Relaxed point defects in TiNb5C4 (C2/m)

Each is one defect in a periodic cell, named by the atoms that it adds and removes. Nearby atoms may have rearranged, and its site needn't be the most stable one. Unless it was free, the lattice is the bulk crystal's, which may come from another functional.

O in place of one C atom (C23Nb30OTi6), relaxed in r2SCAN:
60
Lattice="3.0101 0 -12.0919 8.3265 -4.6756 -6.0402 -16.6529 0 12.0805" pbc="T T T"
Nb 5.535 -4.673 -13.053
Nb 5.488 -1.562 -13.043
C 7.713 -4.673 -12.606
Ti 3.001 -3.074 -12.044
C 5.136 -3.121 -11.593
C 2.687 -4.673 -10.599
C 2.685 -1.561 -10.586
Nb 4.784 -4.673 -10.146
Nb 9.062 -4.673 -9.061
Nb 2.278 -3.114 -9.053
Nb -0.249 -4.673 -8.014
Nb -0.243 -1.557 -8.014
C 1.849 -4.673 -7.546
C 1.853 -1.556 -7.544
Nb 3.99 -4.673 -6.97
Nb -2.839 -3.108 -7.003
Nb 3.998 -1.552 -6.97
C 6.203 -4.673 -6.557
C -0.616 -3.116 -6.573
Ti 1.513 -3.115 -6.049
Ti -5.325 -1.597 -6.004
C -3.19 -1.55 -5.553
C -3.187 -4.673 -5.55
C 3.636 -3.116 -5.515
Nb -0.975 -4.673 -5.114
Nb -0.975 -1.563 -5.115
C 1.166 -4.673 -4.517
C -5.642 -3.11 -4.546
C 1.166 -1.562 -4.531
Nb 3.267 -4.673 -4.064
Nb -3.533 -3.122 -4.09
Nb 3.265 -1.559 -4.071
Nb -6.047 -4.673 -3.025
Nb 0.743 -3.092 -3.045
Nb -6.049 -1.556 -3.013
Nb -1.814 -4.673 -2.003
Nb -8.569 -3.114 -1.974
Nb -1.77 -1.562 -1.965
O 0.325 -4.674 -1.479
C -6.474 -3.115 -1.504
C 0.331 -1.571 -1.51
Nb -4.329 -3.119 -0.929
C -2.112 -3.117 -0.514
C -8.942 -1.554 -0.532
Ti -6.825 -4.673 0.002
Ti -6.813 -1.556 -0.008
C -4.687 -4.673 0.53
C -4.691 -1.556 0.525
Nb -2.457 -4.673 0.941
Nb -9.302 -3.108 0.925
Nb -2.473 -1.554 0.948
C -7.161 -3.109 1.509
Nb -5.061 -3.112 1.969
Nb -11.86 -1.549 1.951
Nb -7.584 -1.579 2.995
Nb -10.097 -3.109 4.075
C -7.996 -3.1 4.531
C -10.438 -1.554 5.526
Ti -8.325 -4.673 6.036
Nb -10.8 -3.117 6.988
